Relaxed structures: CuGeF6

In CuGeF6, every Ge atom was replaced by Si or Zr. Each began in the structure of CuGeF6, and the atoms and the lattice relaxed within its symmetry.

CuGeF6 (P-1), spin-polarized, relaxed in r2SCAN (VASP):
{"group": "P-1", "cell": {"a": 4.822, "b": 4.926, "c": 5.174, "alpha": 63.11, "beta": 89.72, "gamma": 61.63}, "sites": [["Cu", "1a", 0, 0, 0], ["F", "2i", 0.1329, 0.1294, 0.2562], ["F", "2i", 0.2555, 0.1369, 0.7387], ["F", "2i", 0.4185, 0.4412, 0.2765], ["Ge", "1f", 0.5, 0, 0.5]]}

CuGeF6 (P-1), spin-polarized, relaxed in PBEsol (VASP):
{"group": "P-1", "cell": {"a": 4.858, "b": 5.002, "c": 5.175, "alpha": 63.01, "beta": 89.75, "gamma": 61.73}, "sites": [["Cu", "1a", 0, 0, 0], ["F", "2i", 0.1335, 0.1257, 0.2553], ["F", "2i", 0.2552, 0.1318, 0.7415], ["F", "2i", 0.4132, 0.4378, 0.2781], ["Ge", "1f", 0.5, 0, 0.5]]}

CuSiF6 (P-1), spin-polarized, relaxed in PBEsol (VASP):
{"group": "P-1", "cell": {"a": 4.749, "b": 4.932, "c": 5.032, "alpha": 63.02, "beta": 89.79, "gamma": 61.44}, "sites": [["Cu", "1a", 0, 0, 0], ["F", "2i", 0.1482, 0.1232, 0.2603], ["F", "2i", 0.2624, 0.126, 0.7314], ["F", "2i", 0.4178, 0.417, 0.2879], ["Si", "1f", 0.5, 0, 0.5]]}

CuZrF6 (P-1), spin-polarized, relaxed in r2SCAN (VASP):
{"group": "P-1", "cell": {"a": 5.164, "b": 5.209, "c": 5.513, "alpha": 62.54, "beta": 89.66, "gamma": 61.97}, "sites": [["Cu", "1a", 0, 0, 0], ["F", "2i", 0.1335, 0.1134, 0.2432], ["F", "2i", 0.2373, 0.1241, 0.7512], ["F", "2i", 0.3915, 0.4798, 0.2611], ["Zr", "1f", 0.5, 0, 0.5]]}

CuZrF6 (P-1), spin-polarized, relaxed in PBEsol (VASP):
{"group": "P-1", "cell": {"a": 5.366, "b": 5.449, "c": 5.532, "alpha": 61.58, "beta": 89.93, "gamma": 61.49}, "sites": [["Cu", "1a", 0, 0, 0], ["F", "2i", 0.1621, 0.0825, 0.2449], ["F", "2i", 0.2434, 0.0861, 0.7545], ["F", "2i", 0.3508, 0.4798, 0.2607], ["Zr", "1f", 0.5, 0, 0.5]]}

CuSiF6 (P-1), held on the lattice of CuGeF6, spin-polarized, relaxed in r2SCAN (VASP):
{"group": "P-1", "cell": {"a": 4.822, "b": 4.926, "c": 5.173, "alpha": 63.11, "beta": 89.71, "gamma": 61.63}, "sites": [["Cu", "1a", 0, 0, 0], ["F", "2i", 0.1696, 0.0992, 0.2669], ["F", "2i", 0.2591, 0.1131, 0.7259], ["F", "2i", 0.4007, 0.423, 0.2907], ["Si", "1f", 0.5, 0, 0.5]]}

CuSiF6 (P-1), held on the lattice of CuGeF6, spin-polarized, relaxed in PBEsol (VASP):
{"group": "P-1", "cell": {"a": 4.858, "b": 5.002, "c": 5.176, "alpha": 63.01, "beta": 89.75, "gamma": 61.73}, "sites": [["Cu", "1a", 0, 0, 0], ["F", "2i", 0.1712, 0.0972, 0.2638], ["F", "2i", 0.2576, 0.1089, 0.7271], ["F", "2i", 0.3974, 0.419, 0.2927], ["Si", "1f", 0.5, 0, 0.5]]}

CuSiF6 (P-1), held on the lattice of CuGeF6, spin-polarized, relaxed in HSE06 (VASP):
{"group": "P-1", "cell": {"a": 4.992, "b": 5.133, "c": 5.216, "alpha": 62.34, "beta": 89.87, "gamma": 61.64}, "sites": [["Cu", "1a", 0, 0, 0], ["F", "2i", 0.1996, 0.0672, 0.2677], ["F", "2i", 0.261, 0.0773, 0.7273], ["F", "2i", 0.3669, 0.4208, 0.2923], ["Si", "1f", 0.5, 0, 0.5]]}
